Relaxed surfaces of TiO2 (Pmmn)

Miller indices refer to the conventional cell with roughly a = 3.0 Å, b = 3.7 Å, c = 6.0 Å. A slab's termination, or an adsorbate's site, needn't be the most stable one. Unless it was free, the lattice is the bulk crystal's, which may come from another functional.

A (001) slab (12 O and 6 Ti atoms), relaxed in r2SCAN+rVV10:
18
Lattice="2.9999 0 0 0 3.6862 0 0 0 30.4871" pbc="T T F"
O 2.25 0.922 7.164
Ti 0.75 0.922 8.187
O 0.75 2.765 8.806
O 2.25 0.922 9.794
Ti 2.25 2.765 10.416
O 0.75 2.765 11.434
O 2.25 0.922 13.11
Ti 0.75 0.922 14.129
O 0.75 2.765 14.753
O 2.25 0.922 15.734
Ti 2.25 2.765 16.358
O 0.75 2.765 17.377
O 2.25 0.922 19.053
Ti 0.75 0.922 20.072
O 0.75 2.765 20.693
O 2.25 0.922 21.681
Ti 2.25 2.765 22.3
O 0.75 2.765 23.323

A (001) slab (16 O and 8 Ti atoms), relaxed in r2SCAN+rVV10 with the first 8 atoms held:
24
Lattice="2.9999 0 0 0 3.6862 0 0 0 36.2828" pbc="T T F"
O 0.75 2.765 14.757
O 2.25 0.922 15.73
Ti 2.25 2.765 16.342
O 0.75 2.765 17.341
O 2.25 0.922 18.941
Ti 0.75 0.922 19.94
O 0.75 2.765 20.552
O 2.25 0.922 21.526
O 2.25 0.922 7.161
Ti 0.75 0.922 8.184
O 0.75 2.765 8.803
O 2.25 0.922 9.792
Ti 2.25 2.765 10.413
O 0.75 2.765 11.432
O 2.25 0.922 13.109
Ti 0.75 0.922 14.128
Ti 2.25 2.765 22.154
O 0.75 2.765 23.174
O 2.25 0.922 24.851
Ti 0.75 0.922 25.87
O 0.75 2.765 26.491
O 2.25 0.922 27.48
Ti 2.25 2.765 28.099
O 0.75 2.765 29.122
